Relaxed structures from a DFT study of the aqueous oxidation of the Ge-Si bond of Ge(SiH3)(OH)2-SiH3 (a cluster model of SiGe) by H2O2; 4 further explicit waters, multistep oxidation

They can include metastable forms and fragments. Learned potentials proposed many of the starting structures.

The reactants' complex (1 Ge, 18 H, 8 O and 2 Si atoms, singlet), relaxed in B3LYP-D4 in a continuum of water:
29
pbc="F F F"
O 0.962 0.632 1.88
Ge 0.481 -1.12 1.581
O 0.307 -1.261 -0.23
Si 2.335 -2.567 2.082
Si -1.657 -1.28 2.676
O -2.104 -0.391 -1.185
O -2.727 0.556 -0.295
O 2.166 0.149 -1.608
O -1.588 1.085 -3.34
O -0.731 2.189 0.351
O 0.552 2.253 -2.114
H 1.873 0.823 1.601
H -0.563 -0.924 -0.561
H 2.674 -2.452 3.522
H 3.495 -2.159 1.252
H 1.948 -3.963 1.764
H -2.573 -2.1 1.847
H -1.458 -1.933 3.994
H -2.206 0.083 2.872
H -1.967 0.139 -2.026
H 1.217 1.522 -1.994
H 1.512 -0.42 -1.124
H 2.423 -0.364 -2.389
H -2.277 1.745 -3.515
H -0.819 1.598 -2.985
H -0.102 1.689 0.924
H -1.964 1.15 -0.018
H -0.253 2.303 -0.503
H 1.044 3.015 -2.454

The products' complex (1 Ge, 18 H, 8 O and 2 Si atoms, singlet), relaxed in B3LYP-D4 in a continuum of water:
29
pbc="F F F"
O -1.419 0.797 2.273
Ge 0.174 0.522 1.51
O 0.389 -1.228 1.159
Si 2.016 1.385 2.756
Si -1.02 2.319 -0.85
O 1.839 0.076 -1.923
O 0.064 1.298 -0.132
O -0.476 -0.978 -2.925
O 2.734 -1.856 -0.125
O -1.489 -2 -0.643
O -3.3 -0.53 0.809
H -2.147 0.328 1.783
H 1.932 -1.668 0.421
H 1.778 2.831 2.97
H 2.093 0.658 4.044
H 3.231 1.158 1.94
H -2.33 1.653 -1.053
H -1.224 3.536 -0.026
H -0.45 2.697 -2.165
H 1.306 0.594 -1.282
H 3.482 -1.567 0.419
H -0.306 -1.622 -3.629
H 0.417 -0.647 -2.648
H -0.293 -1.571 0.522
H 2.259 -0.617 -1.363
H -1.151 -1.672 -1.521
H -1.668 -2.945 -0.76
H -3.731 0.109 0.221
H -2.712 -1.06 0.218

An intermediate (1 Ge, 18 H, 8 O and 2 Si atoms, singlet), relaxed in B3LYP-D4 in a continuum of water:
29
pbc="F F F"
O 0.485 0.737 1.267
Ge -0.327 -1.002 0.95
O -0.012 -1.212 -0.848
Si 1.28 -2.451 2.017
Si -2.709 -0.681 1.376
O -2.519 -0.152 -1.438
O -2.765 0.5 -0.159
O 2.011 0.184 -1.913
O 2.955 0.898 0.516
O -0.868 2.432 -0.048
O 0.572 2.488 -2.377
H 1.475 0.805 1.024
H -0.829 -0.919 -1.31
H 0.826 -3.854 1.847
H 1.361 -2.121 3.461
H 2.608 -2.27 1.379
H -3.59 -1.624 0.62
H -2.633 -1.525 2.661
H -3.168 0.579 2.04
H -3.291 -0.737 -1.543
H 1.112 1.664 -2.312
H 1.287 -0.409 -1.57
H 2.466 -0.311 -2.61
H 2.799 0.604 -0.418
H 3.503 0.206 0.918
H -0.018 1.493 0.755
H -1.641 1.819 -0.175
H -0.413 2.479 -0.927
H 0.043 2.38 -3.182
